Relaxed structures from a DFT study of interstitial C near the interface of SiO2 on 4H-SiC(11-20)

They can include metastable forms and reference structures, such as a clean host or a free molecule. Learned potentials proposed many of the starting structures, and made any amorphous part.

A periodic cell (C161H8O114Si212, charge +1, net moment 1 μB), relaxed in HSE06:
495
Lattice="10.6618 10.0772 0 -10.6618 10.0772 0 0.455 0.5969 26.1351" pbc="T T T"
C -2.559 12.192 0.544
C 8.099 12.19 0.544
C -4.25 9.522 0.615
C 6.412 9.517 0.62
Si -7.868 10.229 0.639
Si 2.797 10.228 0.635
C -7.854 12.152 0.619
C 2.826 12.151 0.596
Si 4.569 5.183 0.735
C -6.115 7.076 0.666
C 4.546 7.072 0.667
Si -4.322 7.622 0.673
Si 6.339 7.618 0.674
Si -2.547 10.287 0.729
Si 8.113 10.286 0.73
Si 4.57 15.265 0.735
Si 1.011 2.635 0.793
C 0.929 4.531 0.801
C -4.329 4.596 0.839
Si -0.744 5.352 0.806
C -0.615 7.221 0.755
C -9.588 9.512 0.764
C 1.076 9.512 0.762
Si 1.024 12.712 0.78
Si -4.334 12.802 0.783
Si 6.327 12.803 0.786
C 0.934 14.607 0.793
C -4.328 14.671 0.838
Si -0.74 15.429 0.803
C -0.614 17.297 0.753
Si 1.171 7.669 0.907
Si 1.172 17.746 0.903
Si -1.642 12.805 2.149
Si 0.122 0.169 2.235
Si -1.648 2.727 2.152
C -3.393 7.108 2.231
C 7.27 7.106 2.231
Si -1.618 7.771 2.245
C -6.99 9.614 2.206
C 3.672 9.613 2.204
C -1.65 9.658 2.241
C 9.012 9.656 2.241
Si -5.216 10.225 2.166
Si 0.124 10.247 2.232
Si 5.446 10.223 2.168
Si -6.97 12.743 2.202
Si 3.696 12.742 2.193
Si -1.617 17.847 2.243
C 0.11 2.053 2.28
C 3.682 4.549 2.254
C -1.638 4.619 2.285
Si -3.414 5.225 2.324
Si 1.91 5.16 2.303
Si -6.944 7.711 2.257
Si 3.718 7.709 2.257
C -5.205 12.112 2.268
C 0.118 12.131 2.271
C 5.459 12.111 2.27
C 3.683 14.626 2.252
C -1.636 14.696 2.283
Si 1.911 15.237 2.299
Si -3.413 15.3 2.322
C 1.983 7.03 2.386
C 1.984 17.107 2.383
C -4.307 9.615 3.729
C 6.356 9.614 3.73
C 2.792 12.134 3.746
C -2.53 12.164 3.729
C 8.13 12.163 3.731
Si 1.01 2.678 3.805
C -4.314 4.57 3.824
C 1.015 4.559 3.831
Si -0.751 5.212 3.816
Si 4.578 5.198 3.789
C -6.049 7.098 3.781
C -0.746 7.113 3.791
C 4.613 7.097 3.781
Si -4.283 7.731 3.77
Si 1.035 7.718 3.832
Si 6.379 7.73 3.77
C -9.635 9.607 3.772
C 1.027 9.608 3.771
Si -7.863 10.242 3.755
Si 2.799 10.242 3.753
Si -2.537 10.271 3.765
Si 8.125 10.271 3.766
C -7.871 12.134 3.753
Si -4.313 12.757 3.789
Si 1.012 12.755 3.799
Si 6.349 12.757 3.79
C -4.314 14.647 3.823
C 1.016 14.636 3.827
Si -0.75 15.289 3.814
Si 4.578 15.275 3.788
C -0.745 17.19 3.79
Si 1.036 17.795 3.83
Si 0.133 0.167 5.312
C 0.127 2.056 5.335
Si -1.645 2.692 5.296
C -1.643 4.579 5.339
C 3.688 4.572 5.324
Si -3.418 5.207 5.34
Si 1.915 5.202 5.344
C -3.406 7.103 5.314
C 7.256 7.103 5.313
Si -6.961 7.722 5.31
Si -1.637 7.733 5.32
Si 3.701 7.722 5.31
C -6.973 9.611 5.297
C -1.648 9.624 5.304
C 3.689 9.611 5.295
C 9.014 9.623 5.304
Si -5.199 10.243 5.286
Si 0.132 10.244 5.31
Si 5.464 10.243 5.285
C -5.199 12.135 5.321
C 0.127 12.134 5.33
C 5.462 12.135 5.321
Si -6.978 12.759 5.298
Si -1.645 12.769 5.294
Si 3.685 12.759 5.293
C 3.688 14.649 5.322
C -1.643 14.656 5.337
Si -3.418 15.284 5.339
Si 1.915 15.279 5.341
Si -1.636 17.81 5.318
C 1.925 7.097 5.354
C 1.925 17.174 5.353
C -6.073 7.099 6.844
C 4.589 7.099 6.843
Si -4.3 7.727 6.843
Si 6.362 7.726 6.841
C -4.309 9.615 6.833
C 6.353 9.615 6.831
Si -7.862 10.243 6.837
Si -2.535 10.249 6.839
Si 2.799 10.243 6.834
Si 8.129 10.249 6.839
C -7.866 12.137 6.839
C -2.536 12.142 6.84
C 2.795 12.137 6.833
C 8.127 12.143 6.84
Si 1.019 2.685 6.865
C -4.307 4.575 6.87
C 1.025 4.573 6.876
Si -0.749 5.209 6.863
Si 4.581 5.204 6.854
C -0.744 7.105 6.856
Si 1.031 7.726 6.869
C -9.639 9.614 6.853
C 1.022 9.615 6.851
Si -4.312 12.763 6.855
Si 1.019 12.762 6.859
Si 6.351 12.763 6.854
C -4.307 14.651 6.869
C 1.024 14.65 6.874
Si -0.749 15.286 6.86
Si 4.582 15.282 6.853
C -0.743 17.182 6.854
Si 1.032 17.804 6.869
C 0.129 2.064 8.408
Si -1.645 2.69 8.382
C -1.638 4.578 8.393
C 3.693 4.573 8.392
Si -3.412 5.208 8.394
Si 1.919 5.206 8.403
C -3.408 7.103 8.38
C 1.924 7.102 8.4
C 7.255 7.102 8.378
Si -6.963 7.724 8.374
Si -1.634 7.728 8.384
Si 3.699 7.723 8.371
C -6.974 9.612 8.377
C -1.646 9.618 8.38
C 3.688 9.612 8.373
C 9.018 9.618 8.378
Si -5.2 10.245 8.373
Si 0.13 10.247 8.384
Si 5.463 10.245 8.37
C -5.201 12.139 8.395
C 0.127 12.141 8.403
C 5.461 12.139 8.392
Si -6.978 12.761 8.374
Si -1.648 12.767 8.38
Si 3.685 12.762 8.367
C 3.693 14.65 8.39
C -1.639 14.654 8.391
Si -3.413 15.285 8.392
Si 1.92 15.285 8.399
C 1.924 17.179 8.401
Si -1.634 17.807 8.381
Si 0.132 20.325 8.388
Si 1.019 2.688 9.948
C -4.298 4.576 9.933
C 1.033 4.577 9.943
Si -0.741 5.209 9.918
Si 4.587 5.202 9.922
C -6.066 7.097 9.9
C -0.735 7.105 9.918
C 4.597 7.096 9.895
Si -4.292 7.727 9.909
Si 1.036 7.728 9.926
Si 6.37 7.728 9.906
C -9.644 9.62 9.93
C -4.313 9.617 9.915
C 1.017 9.621 9.928
C 6.35 9.617 9.911
Si -7.867 10.241 9.913
Si -2.539 10.246 9.91
Si 2.795 10.241 9.907
Si 8.127 10.248 9.909
C -7.869 12.134 9.905
C -2.54 12.141 9.923
C 2.79 12.133 9.896
C 8.124 12.143 9.921
Si -4.316 12.764 9.933
Si 1.02 12.768 9.933
Si 6.35 12.765 9.929
C -4.299 14.652 9.931
C 1.032 14.653 9.94
Si -0.742 15.288 9.912
Si 4.59 15.281 9.92
C -0.734 17.181 9.914
Si 1.037 17.807 9.928
C -3.377 7.106 11.439
C 7.286 7.105 11.435
Si -6.953 7.712 11.425
Si 3.712 7.71 11.419
C 3.684 9.601 11.445
C 9.012 9.623 11.444
Si -5.217 10.251 11.448
Si 5.449 10.252 11.442
Si -6.989 12.756 11.433
Si -1.657 12.772 11.449
Si 3.679 12.757 11.414
C -1.626 14.656 11.447
Si -1.608 17.816 11.443
C 0.117 2.08 11.509
Si -1.651 2.693 11.454
C -1.622 4.581 11.452
C 3.7 4.561 11.46
Si -3.4 5.209 11.458
Si 1.934 5.209 11.473
C 1.936 7.106 11.456
Si -1.608 7.734 11.451
C -6.98 9.602 11.454
C -1.652 9.624 11.45
Si 0.121 10.256 11.457
C -5.208 12.143 11.481
C 5.45 12.144 11.474
C 0.113 12.157 11.502
C 3.699 14.637 11.457
Si -3.405 15.287 11.453
Si 1.936 15.286 11.465
C 1.933 17.177 11.462
Si 0.126 20.335 11.468
C -6.01 7.035 12.899
C 4.659 7.035 12.89
Si -4.275 7.739 12.947
Si 6.39 7.744 12.941
C -7.922 12.11 12.912
C 2.743 12.105 12.898
Si -0.711 15.314 12.946
C -4.279 4.573 13.013
C 1.087 4.624 13.046
Si -0.706 5.232 12.962
Si 4.6 5.158 12.999
C -0.7 7.118 12.996
Si 1.082 7.737 13.003
C -4.353 9.632 12.982
C 1.007 9.629 13
C 6.311 9.632 12.974
Si -7.894 10.23 12.985
Si -2.577 10.229 12.975
Si 2.783 10.225 12.975
Si 8.089 10.234 12.97
C -2.555 12.13 13.002
C 8.095 12.129 12.984
Si -4.328 12.764 13.035
Si 1.045 12.799 13.007
Si 6.346 12.768 13.02
C -4.28 14.648 13.01
C 1.077 14.686 13.043
Si 4.603 15.237 12.996
C -0.704 17.191 12.987
Si 1.077 17.819 13.008
C 1.003 19.694 13.005
Si 1.021 2.724 13.057
Si -1.678 2.735 14.435
Si -6.804 7.673 14.399
Si 3.872 7.685 14.383
Si -7.089 12.672 14.431
Si 3.609 12.671 14.398
Si -1.684 12.838 14.439
C -1.621 4.617 14.47
Si -3.372 5.304 14.489
C -3.396 7.167 14.495
C 2.088 7.21 14.52
C 7.267 7.169 14.495
Si -1.637 7.697 14.516
C -6.951 9.515 14.483
C 3.724 9.528 14.476
C -1.672 9.57 14.462
C 8.991 9.569 14.451
Si 0.043 10.173 14.492
Si 10.702 10.224 14.502
C 5.385 12.121 14.543
C -1.629 14.698 14.463
Si -3.389 15.392 14.477
C 2.067 17.264 14.544
Si -1.639 17.798 14.496
C 0.067 2.044 14.587
C 3.733 4.499 14.591
Si 1.999 5.327 14.591
Si -5.22 10.217 14.57
Si 5.457 10.225 14.56
C -5.299 12.117 14.561
C 0.088 12.128 14.608
C 3.724 14.567 14.583
Si 1.99 15.386 14.593
H -2.169 9.93 15.369
H 8.495 9.939 15.355
H 2.966 12.112 15.596
H -7.775 12.159 15.633
O -5.898 7.266 15.731
O 4.767 7.274 15.722
O -4.232 5.016 15.847
O 0.967 5.071 15.817
O -0.954 6.932 15.839
O -7.606 9.471 15.791
O -4.457 9.468 15.822
O 3.059 9.488 15.778
O 6.206 9.477 15.818
O 5.488 12.768 15.84
O 0.92 15.028 15.803
O -4.215 15.075 15.847
O -0.93 17.027 15.814
Si -0.639 5.321 15.903
O 0.573 9.461 15.852
O -2.301 12.463 15.946
O -5.178 12.763 15.858
Si -0.663 15.429 15.872
O 0.559 19.543 15.851
O 0.343 2.446 15.971
Si -4.363 7.822 15.969
Si 6.298 7.835 15.968
Si 1.804 8.398 15.951
C 0.4 12.395 16.005
O 8.466 12.425 15.958
Si -5.663 14.351 15.989
Si 4.997 14.352 15.983
Si 1.778 18.486 15.962
O 1.252 12.215 16.804
Si -0.965 2.819 16.933
Si -1.34 13.041 17.098
O -1.053 4.438 17.204
O -1.173 14.633 17.222
O 1.677 7.608 17.335
O 1.648 17.69 17.349
O 4.415 4.582 17.446
O -3.713 7.495 17.42
O 6.932 7.508 17.425
O 4.359 14.659 17.418
O -0.954 2.093 18.336
O -1.417 12.287 18.453
Si 1.74 7.76 18.941
Si -3.502 8.112 18.918
Si 7.149 8.123 18.925
O -2.065 8.875 18.983
O 8.589 8.87 18.99
Si -6.092 14.316 19.009
Si 4.538 14.351 18.988
Si 1.706 17.886 18.951
O -4.817 9.028 19.143
O 3.305 8.037 19.214
O -7.382 8.051 19.229
O 5.843 9.051 19.17
O 0.616 8.857 19.344
O -6.771 12.911 19.31
O 4.011 12.878 19.289
O 0.604 19.008 19.338
O -4.526 14.226 19.395
O 6.094 14.428 19.38
O -6.917 10.445 19.586
O 3.684 10.433 19.624
O 1.439 6.42 19.801
O 1.369 16.566 19.832
Si -1.338 2.142 19.902
O 3.829 5.345 19.898
Si -6.264 9.024 19.855
Si 4.387 9.03 19.868
O 3.693 15.388 19.862
Si -0.826 9.182 20
Si -0.844 19.305 20.006
O -3.457 7.073 20.141
O 7.185 7.051 20.125
Si -1.455 12.182 20.078
O 7.776 12.578 20.116
O 1.68 1.908 20.301
Si -7.387 11.791 20.263
Si 3.3 11.828 20.256
O 1.713 12.105 20.258
O -0.911 10.732 20.411
O 9.657 10.759 20.448
O -2.968 12.426 20.528
O -0.475 3.217 20.738
Si 6.87 13.789 20.651
Si 2.513 5.678 20.775
O -0.511 13.28 20.763
Si -3.858 13.744 20.793
Si 2.439 15.796 20.786
Si 1.001 2.961 21.321
O -2.935 4.877 21.347
Si 0.986 13.072 21.325
O 1.819 4.352 21.355
O -0.939 8.421 21.405
O -6.086 8.665 21.416
O 4.554 8.667 21.429
O 1.71 14.507 21.407
O -2.97 14.945 21.369
O -0.925 18.518 21.403
Si -3.495 6.363 21.594
Si -3.498 16.448 21.593
O -6.943 11.796 21.811
O 3.726 11.863 21.808
O 5.82 13.303 21.751
O -4.99 13.42 21.867
O 3.017 6.6 22.01
O 3.012 16.7 22.003
O -5.015 6.384 22.155
O 5.656 6.405 22.173
Si -6.268 7.383 22.386
Si 4.388 7.382 22.394
O -2.564 7.024 22.734
Si -5.712 12.269 22.721
Si 5.007 12.285 22.68
O -2.542 17.101 22.714
O 1.015 2.326 22.815
Si -1.677 8.365 22.836
O 1.015 12.395 22.8
Si -1.667 18.449 22.828
O -4.735 11.036 22.997
O 5.903 11.004 23.013
O -2.662 9.598 23.144
O 7.994 9.588 23.152
O -6.278 7.895 23.912
O 4.375 7.89 23.92
Si 7.194 10.743 23.949
Si -3.456 10.755 23.945
O -0.534 8.282 23.983
O -2.562 12.108 23.963
O 8.076 12.104 23.963
O 4.537 12.989 24.042
O -0.53 18.363 23.981
O -0.629 3.774 24.079
O -6.207 12.89 24.107
O -0.613 13.854 24.076
Si 0.851 3.147 24.194
Si 0.864 13.216 24.184
O 2.208 4.042 24.382
O 2.229 14.098 24.364
O -3.072 4.558 24.468
O -3.064 14.634 24.466
Si -2.021 3.303 24.779
Si -2.005 13.386 24.782
Si 3.644 13.74 25.139
Si 3.611 3.658 25.167
Si -6.708 8.348 25.391
Si 3.95 8.345 25.396
Si -0.361 8.976 25.425
O -4.176 10.474 25.397
O 6.481 10.469 25.405
Si -0.362 19.055 25.423
Si -2.894 5.788 25.535
O -3.215 7.407 25.486
O 7.446 7.405 25.485
O -6.794 9.984 25.503
O 3.867 9.981 25.501
O -1.515 10.108 25.547
O 9.145 10.108 25.547
Si -2.893 15.864 25.535
O 4.325 5.073 25.553
O 0.964 9.95 25.556
O 0.767 12.527 25.649
O 4.321 15.165 25.553
O 0.962 20.031 25.557
O 0.757 2.455 25.659
O -1.287 5.643 25.709
O 2.466 7.739 25.726
O -1.286 15.717 25.708
O 2.468 17.82 25.721
H -4.648 12.964 25.75
H 6.01 12.965 25.755
H 1.907 5.525 26.064
H 1.913 15.603 26.057

A periodic cell (C161H8O114Si212), relaxed in HSE06:
495
Lattice="10.6618 10.0772 0 -10.6618 10.0772 0 0.455 0.5969 26.1351" pbc="T T T"
C 8.091 12.192 0.543
C -4.256 9.525 0.626
C 6.409 9.518 0.62
Si -7.875 10.232 0.646
Si 2.793 10.234 0.639
C -7.875 12.156 0.647
C -2.566 12.197 0.551
C 2.819 12.155 0.597
Si 4.563 5.183 0.734
C -6.119 7.077 0.66
C 4.542 7.074 0.66
C -0.619 7.226 0.743
Si -4.326 7.624 0.67
Si 6.336 7.619 0.675
Si -2.553 10.292 0.734
Si 8.11 10.287 0.729
Si 4.565 15.264 0.73
Si 0.996 2.638 0.812
C 0.924 4.535 0.807
C -4.332 4.598 0.838
Si -0.748 5.357 0.805
C -9.593 9.513 0.767
C 1.073 9.517 0.762
Si 1.018 12.714 0.778
Si -4.341 12.807 0.789
Si 6.321 12.805 0.786
C 0.93 14.61 0.793
C -4.333 14.676 0.84
Si -0.744 15.431 0.805
C -0.618 17.299 0.751
Si 1.167 7.673 0.903
Si 1.168 17.748 0.904
Si 0.119 0.17 2.239
Si -1.654 2.73 2.155
C -3.395 7.111 2.226
C 7.268 7.107 2.23
Si -1.619 7.775 2.239
C -6.992 9.616 2.208
C 3.671 9.615 2.202
C -1.652 9.66 2.242
C 9.009 9.657 2.239
Si -5.219 10.226 2.175
Si 5.445 10.224 2.168
Si 0.121 10.25 2.233
Si -6.976 12.746 2.215
Si 3.692 12.745 2.194
Si -1.646 12.808 2.155
C 3.681 14.629 2.249
Si -1.619 17.848 2.244
C 0.1 2.053 2.293
C -1.641 4.622 2.283
C 3.679 4.553 2.256
Si -3.417 5.227 2.323
Si 1.908 5.164 2.305
Si -6.946 7.712 2.255
Si 3.716 7.711 2.255
C -5.21 12.115 2.273
C 0.115 12.134 2.271
C 5.455 12.112 2.268
C -1.638 14.698 2.285
Si 1.909 15.238 2.299
Si -3.415 15.302 2.325
C 1.981 7.033 2.381
C 1.982 17.108 2.382
C -4.306 9.617 3.733
C 6.356 9.615 3.727
C 2.791 12.136 3.745
C -2.531 12.166 3.733
C 8.126 12.165 3.731
Si 1.009 2.68 3.812
C -4.315 4.572 3.822
C 1.016 4.561 3.83
Si -0.751 5.214 3.814
Si 4.579 5.2 3.792
C -6.049 7.099 3.777
C -0.745 7.116 3.783
C 4.614 7.099 3.778
Si -4.283 7.733 3.769
Si 1.036 7.721 3.829
Si 6.38 7.732 3.772
C -9.634 9.608 3.772
C 1.027 9.61 3.767
Si -7.862 10.244 3.76
Si 2.8 10.243 3.752
Si -2.537 10.274 3.769
Si 8.125 10.272 3.766
C -7.872 12.136 3.763
Si -4.313 12.759 3.795
Si 1.011 12.757 3.801
Si 6.346 12.759 3.79
C -4.313 14.649 3.826
C 1.017 14.638 3.827
Si -0.75 15.29 3.817
Si 4.577 15.277 3.787
C -0.745 17.191 3.788
Si 1.037 17.796 3.832
Si 0.136 0.166 5.314
C 0.129 2.057 5.338
Si -1.644 2.692 5.296
C -1.641 4.58 5.333
C 3.692 4.573 5.326
Si -3.416 5.208 5.338
Si 1.919 5.203 5.344
C -3.404 7.105 5.309
C 1.928 7.098 5.348
C 7.259 7.103 5.312
Si -6.959 7.723 5.31
Si -1.634 7.735 5.315
Si 3.705 7.724 5.311
C -6.969 9.612 5.298
C -1.646 9.626 5.303
C 3.692 9.612 5.288
C 9.018 9.624 5.3
Si -5.196 10.244 5.292
Si 0.135 10.246 5.31
Si 5.466 10.243 5.285
C -5.196 12.136 5.327
C 0.129 12.135 5.331
C 5.463 12.136 5.317
Si -6.974 12.761 5.306
Si -1.643 12.771 5.301
Si 3.685 12.76 5.294
C 3.69 14.65 5.319
C -1.64 14.657 5.339
Si -3.415 15.285 5.344
Si 1.917 15.279 5.344
Si -1.634 17.81 5.319
C 1.927 17.174 5.352
C -6.069 7.1 6.84
C -0.738 7.106 6.845
C 4.595 7.1 6.843
Si -4.297 7.728 6.841
Si 6.367 7.727 6.845
C -4.304 9.616 6.833
C 1.026 9.616 6.844
C 6.359 9.615 6.824
Si -7.856 10.244 6.841
Si 2.805 10.244 6.829
Si 8.134 10.248 6.838
Si -2.529 10.251 6.842
C -7.858 12.138 6.844
C -2.529 12.144 6.847
C 2.798 12.138 6.831
C 8.131 12.142 6.836
Si 1.026 2.685 6.868
C -4.303 4.575 6.865
C 1.031 4.573 6.872
Si -0.743 5.209 6.857
Si 4.588 5.206 6.859
Si 1.038 7.728 6.866
C -9.632 9.613 6.85
Si -4.305 12.764 6.863
Si 1.023 12.762 6.866
Si 6.354 12.762 6.852
C -4.301 14.652 6.872
C 1.029 14.65 6.876
Si -0.745 15.286 6.866
Si 4.585 15.282 6.853
C -0.739 17.182 6.852
Si 1.036 17.802 6.872
C 0.139 2.061 8.406
Si -1.638 2.687 8.378
C -1.631 4.576 8.383
C 3.703 4.574 8.395
Si -3.406 5.208 8.389
Si 1.93 5.206 8.397
C -3.4 7.103 8.372
C 1.933 7.101 8.39
C 7.261 7.102 8.38
Si -6.958 7.723 8.374
Si -1.627 7.731 8.373
Si 3.709 7.726 8.38
C -6.964 9.612 8.377
C -1.639 9.62 8.376
C 3.694 9.613 8.356
C 9.027 9.616 8.371
Si -5.191 10.246 8.379
Si 0.138 10.249 8.383
Si 5.469 10.243 8.367
C -5.189 12.14 8.403
C 0.135 12.142 8.409
C 5.466 12.139 8.383
Si -6.965 12.763 8.382
Si -1.638 12.767 8.393
Si 3.689 12.761 8.37
C -1.631 14.654 8.395
C 3.699 14.65 8.386
Si -3.406 15.286 8.4
Si 1.925 15.281 8.406
C 1.93 17.177 8.4
Si -1.628 17.805 8.384
Si 0.141 20.321 8.388
Si 1.034 2.683 9.944
C -4.29 4.575 9.924
C 1.044 4.571 9.929
Si -0.728 5.207 9.903
Si 4.601 5.207 9.932
C -6.057 7.096 9.893
C -0.722 7.103 9.896
C 4.603 7.097 9.909
Si -4.286 7.729 9.903
Si 1.05 7.731 9.916
Si 6.374 7.729 9.915
C -9.627 9.615 9.925
C -4.301 9.618 9.916
C 1.026 9.62 9.912
C 6.36 9.617 9.899
Si -7.852 10.241 9.918
Si 2.808 10.24 9.898
Si 8.133 10.244 9.903
Si -2.525 10.252 9.914
C -7.85 12.135 9.911
C -2.524 12.144 9.941
C 2.798 12.136 9.893
C 8.131 12.14 9.91
Si -4.299 12.766 9.948
Si 6.353 12.76 9.923
C -4.288 14.652 9.937
C 1.04 14.652 9.947
Si -0.735 15.285 9.923
Si 4.596 15.279 9.919
C -0.731 17.179 9.914
Si 1.044 17.8 9.933
Si 1.028 12.764 9.952
Si -1.638 2.683 11.439
C -1.612 4.573 11.432
Si -3.389 5.207 11.447
C -3.363 7.105 11.425
C 1.949 7.09 11.435
Si -6.938 7.712 11.424
Si -1.6 7.74 11.415
Si 3.723 7.728 11.448
C -1.635 9.626 11.445
C 3.685 9.611 11.406
C 9.027 9.622 11.43
Si 5.452 10.243 11.439
Si -6.963 12.759 11.444
Si 3.681 12.752 11.424
Si -1.614 17.813 11.446
C 0.129 2.067 11.495
C 3.721 4.565 11.47
Si 1.956 5.2 11.451
C 7.272 7.106 11.45
C -6.959 9.601 11.455
Si -5.194 10.253 11.457
Si 0.149 10.252 11.457
C -5.18 12.144 11.502
C 5.459 12.143 11.456
C 0.134 12.152 11.518
Si -1.632 12.772 11.482
C 3.714 14.64 11.454
C -1.615 14.658 11.455
Si -3.395 15.291 11.466
Si 1.945 15.275 11.484
C 1.947 17.173 11.464
Si 0.136 20.324 11.458
Si -0.688 5.216 12.925
C -5.979 7.044 12.892
C -0.688 7.101 12.942
Si -4.247 7.745 12.936
C -7.905 12.101 12.912
C 2.758 12.108 12.904
Si 1.035 2.698 13.039
C -4.259 4.575 13.001
C 1.095 4.588 13.009
Si 4.613 5.196 13.023
C 4.596 7.076 12.982
Si 1.099 7.73 12.961
Si 6.353 7.758 12.966
C -4.316 9.633 12.989
C 1.042 9.596 12.963
C 6.339 9.639 12.956
Si -7.877 10.222 12.986
Si -2.536 10.249 12.983
Si 2.832 10.215 13.002
Si 8.091 10.229 12.952
C 8.112 12.132 12.962
Si 6.357 12.761 12.997
C -4.269 14.659 13.019
Si 4.617 15.244 12.993
Si -0.697 15.314 12.96
C -0.702 17.196 12.977
Si 1.081 17.815 13.007
C 1.017 19.692 12.997
C -2.507 12.144 13.055
Si -4.287 12.775 13.064
Si 1.05 12.766 13.074
C 1.088 14.677 13.06
Si -1.672 2.713 14.418
Si -6.79 7.67 14.389
Si -1.62 7.725 14.404
C 3.71 9.626 14.431
C 8.998 9.58 14.432
Si -7.062 12.648 14.433
Si 3.648 12.683 14.388
C -1.602 4.615 14.453
Si 2.047 5.247 14.519
Si -3.363 5.291 14.479
C 2.016 7.114 14.519
C -3.342 7.152 14.498
C 7.256 7.175 14.507
Si 3.757 7.856 14.511
C -6.927 9.512 14.485
C -1.609 9.56 14.451
Si 0.142 10.146 14.484
Si 5.385 10.226 14.527
Si 10.708 10.216 14.488
C 5.422 12.133 14.502
Si -1.599 12.835 14.533
C -1.598 14.715 14.473
Si -3.367 15.396 14.489
C 2.083 17.27 14.537
Si -1.65 17.814 14.482
C 0.072 2.034 14.576
C 3.757 4.464 14.591
Si -5.192 10.212 14.575
C -5.273 12.107 14.578
C 3.755 14.601 14.564
Si 1.993 15.385 14.611
C 0.144 12.056 14.677
H 8.485 9.944 15.33
H -2.102 9.909 15.366
H -7.762 12.13 15.625
O -0.64 6.944 15.742
O -5.871 7.262 15.714
H 3.126 12.293 15.676
O -4.214 5.046 15.847
O 1.027 4.963 15.777
O 4.715 7.336 15.783
O 0.638 9.246 15.786
O -7.578 9.46 15.796
O -4.423 9.45 15.82
O 6.21 9.499 15.776
O 5.595 12.792 15.783
O -4.219 15.069 15.843
O 0.921 15.084 15.83
O -0.892 17.098 15.783
O 0.588 19.568 15.843
Si -0.568 5.199 15.851
Si 1.002 7.697 15.928
O 8.468 12.422 15.946
O -5.192 12.743 15.884
Si -0.665 15.49 15.888
O 0.342 2.418 15.973
Si -4.342 7.807 15.953
Si 6.262 7.869 15.961
O -2.3 12.569 16.007
Si -5.652 14.339 16.007
Si 5.021 14.339 15.957
Si 1.79 18.489 15.951
C 0.704 12.083 16.107
O 1.657 11.442 16.438
Si -0.966 2.778 16.93
O 0.041 12.723 17.068
O -1.023 4.418 17.188
Si -1.493 13.247 17.244
O -1.347 14.863 17.224
O 1.653 17.707 17.347
O 1.361 7.241 17.408
O -3.682 7.446 17.391
O 6.905 7.528 17.42
O 4.384 14.621 17.402
O 4.453 4.576 17.477
O -0.972 2.086 18.346
O -2.058 12.766 18.63
Si 1.638 7.676 18.945
Si -3.508 8.072 18.886
Si 7.086 8.127 18.918
O -2.088 8.851 18.922
Si 1.664 17.91 18.947
O 3.208 8.027 19.011
O 8.511 8.903 19.011
Si -6.138 14.303 19.044
Si 4.52 14.324 18.973
O -4.838 8.96 19.102
O 5.751 9.018 19.167
O -7.439 8.118 19.261
O 0.57 8.838 19.295
O 4.046 12.836 19.297
O -6.97 12.971 19.305
O 0.536 19.017 19.304
O 6.063 14.456 19.412
O -4.611 14.08 19.513
O 3.566 10.395 19.611
O -6.811 10.502 19.575
Si -6.264 9.037 19.848
Si 4.261 8.979 19.785
O 3.629 15.355 19.812
O 1.344 16.599 19.844
Si -1.369 2.137 19.911
O 3.811 5.379 19.913
Si -0.86 9.278 19.903
O 1.407 6.438 19.962
Si -0.898 19.307 20.001
O -3.434 7.041 20.111
O 7.15 7.052 20.119
O -0.944 10.866 20.051
Si -1.62 12.303 20.105
O 7.75 12.594 20.109
Si 3.265 11.811 20.239
Si -7.424 11.783 20.265
O 1.695 12.156 20.251
O 1.631 1.777 20.355
O 9.605 10.755 20.465
Si 6.843 13.796 20.666
O -0.483 3.19 20.753
Si 2.505 5.624 20.841
O -0.562 13.306 20.783
Si 2.416 15.802 20.77
O -3.024 12.376 20.894
Si -3.93 13.715 20.939
Si 0.982 2.884 21.342
O 1.836 4.253 21.341
O 4.358 8.575 21.345
Si 0.942 13.101 21.313
O -2.942 4.866 21.367
O -6.074 8.68 21.409
O -0.973 8.679 21.386
O 1.66 14.542 21.419
O -3.022 14.953 21.39
O -0.936 18.516 21.398
Si -3.462 6.37 21.58
Si -3.521 16.465 21.591
O -6.964 11.809 21.808
O 3.716 11.828 21.79
O 5.804 13.298 21.771
O -5.077 13.506 22.03
O 3.048 16.689 21.974
O 3.004 6.471 22.127
O -4.971 6.426 22.17
O 5.645 6.444 22.19
Si -6.252 7.395 22.376
Si 4.336 7.357 22.401
O -2.474 7.05 22.655
Si 4.981 12.262 22.672
O -2.552 17.107 22.709
Si -1.676 8.44 22.809
Si -5.774 12.268 22.773
O 0.997 12.41 22.789
Si -1.673 18.451 22.826
O 0.991 2.288 22.852
O -4.779 11.045 23.019
O 5.886 10.985 23.009
O -2.726 9.594 23.184
O 7.99 9.593 23.152
O -6.292 7.905 23.904
O 4.358 7.935 23.902
Si 7.18 10.741 23.947
O -0.528 8.337 23.951
Si -3.498 10.773 23.962
O -2.586 12.11 23.984
O 8.052 12.109 23.96
O 4.509 12.962 24.038
O -0.535 18.367 23.978
O -0.645 3.768 24.08
O -0.627 13.854 24.082
Si 0.832 3.139 24.212
O -6.297 12.8 24.181
Si 0.854 13.221 24.179
O 2.179 4.048 24.396
O 2.22 14.103 24.363
O -3.079 4.567 24.464
O -3.072 14.638 24.471
Si -2.039 3.303 24.778
Si -2.016 13.388 24.791
Si 3.635 13.736 25.135
Si 3.574 3.656 25.199
Si -6.716 8.352 25.388
Si 3.945 8.358 25.39
Si -0.362 8.991 25.414
O -4.2 10.491 25.419
O 6.474 10.466 25.405
Si -0.366 19.058 25.422
Si -2.897 5.791 25.537
O -3.221 7.408 25.479
O 7.444 7.408 25.484
O -6.806 9.986 25.507
O 3.862 9.992 25.502
O 9.142 10.112 25.545
O 4.323 15.158 25.546
Si -2.898 15.868 25.538
O 4.316 5.064 25.555
O 0.964 9.961 25.554
O -1.519 10.116 25.552
O 0.763 12.532 25.645
O 0.958 20.034 25.559
O 0.739 2.458 25.679
O -1.29 5.647 25.706
O 2.462 7.745 25.72
O -1.29 15.72 25.71
O 2.462 17.821 25.719
H -4.655 12.976 25.754
H 6.006 12.97 25.751
H 1.901 5.524 26.067
H 1.909 15.605 26.057
